Relaxed structures from a DFT study of an adlayer of CN on Cu(111)

They can include metastable forms and reference structures, such as a clean host or a free molecule. Learned potentials proposed many of the starting structures, and made any amorphous part.

A slab (C13Cu64N13), relaxed in rev-vdW-DF2 with the first 32 atoms held:
90
Lattice="10.2041 0 0 -5.102 8.837 0 0 0 22.5" pbc="T T F"
Cu 1.276 0.736 6
Cu 3.826 0.736 6
Cu 6.378 0.736 6
Cu 8.929 0.736 6
Cu 0 2.946 6
Cu 2.551 2.946 6
Cu 5.102 2.946 6
Cu 7.653 2.946 6
Cu -1.276 5.155 6
Cu 1.275 5.155 6
Cu 3.826 5.155 6
Cu 6.378 5.155 6
Cu -2.551 7.364 6
Cu 0 7.364 6
Cu 2.551 7.364 6
Cu 5.102 7.364 6
Cu 0 0 8.083
Cu 2.551 0 8.083
Cu 5.102 0 8.083
Cu 7.653 0 8.083
Cu -1.276 2.209 8.083
Cu 1.275 2.209 8.083
Cu 3.826 2.209 8.083
Cu 6.378 2.209 8.083
Cu -2.551 4.418 8.083
Cu 0 4.418 8.083
Cu 2.551 4.418 8.083
Cu 5.102 4.418 8.083
Cu -3.827 6.628 8.083
Cu -1.276 6.628 8.083
Cu 1.276 6.628 8.083
Cu 3.826 6.628 8.083
Cu -0.024 1.419 10.149
Cu 5.033 1.523 10.143
Cu 7.616 1.516 10.137
Cu -1.302 3.653 10.141
Cu 3.784 3.713 10.143
Cu 6.404 3.699 10.136
Cu -2.502 5.926 10.14
Cu 0.03 5.905 10.142
Cu 3.806 8.07 10.144
Cu 2.504 1.47 10.202
Cu 1.244 3.673 10.152
Cu 2.543 5.893 10.209
Cu 5.102 5.878 10.161
Cu -3.829 8.079 10.206
Cu -1.292 8.144 10.174
Cu 1.271 8.133 10.153
Cu 8.752 0.726 12.175
Cu 6.236 0.883 12.166
Cu -0.073 2.797 12.185
Cu 2.551 2.923 12.249
Cu 5.135 3.115 12.16
Cu -1.175 5.046 12.171
Cu 6.539 5.213 12.16
Cu -0.073 7.42 12.172
Cu 1.294 4.998 12.336
Cu 2.495 7.406 12.331
Cu 5.082 7.374 12.259
Cu 1.197 0.685 12.412
Cu 3.77 0.801 12.428
Cu 3.86 5.222 12.401
Cu -2.505 7.382 12.431
Cu 7.629 2.965 12.489
N 1.064 6.555 13.524
C 7.386 0.251 13.627
C 5.148 1.818 13.64
C 5.395 4.562 13.619
C -2.297 5.698 13.635
C -0.329 1.39 13.655
C -0.081 4.043 13.679
C 2.409 1.637 13.783
C 2.682 4.226 13.757
C 3.879 6.865 13.767
C -3.941 7.884 13.788
C -1.101 8.193 13.811
C 7.623 2.965 14.443
C 0.917 6.556 14.719
N 7.109 0.192 14.766
N -0.483 1.204 14.805
N 5.048 2.034 14.791
N 0.021 4.011 14.848
N 5.54 4.737 14.773
N -2.098 5.669 14.792
N 2.274 1.597 14.946
N 2.771 4.335 14.919
N 3.729 6.907 14.927
N -3.829 7.828 14.953
N -0.859 8.149 14.959
N 7.617 2.958 15.619
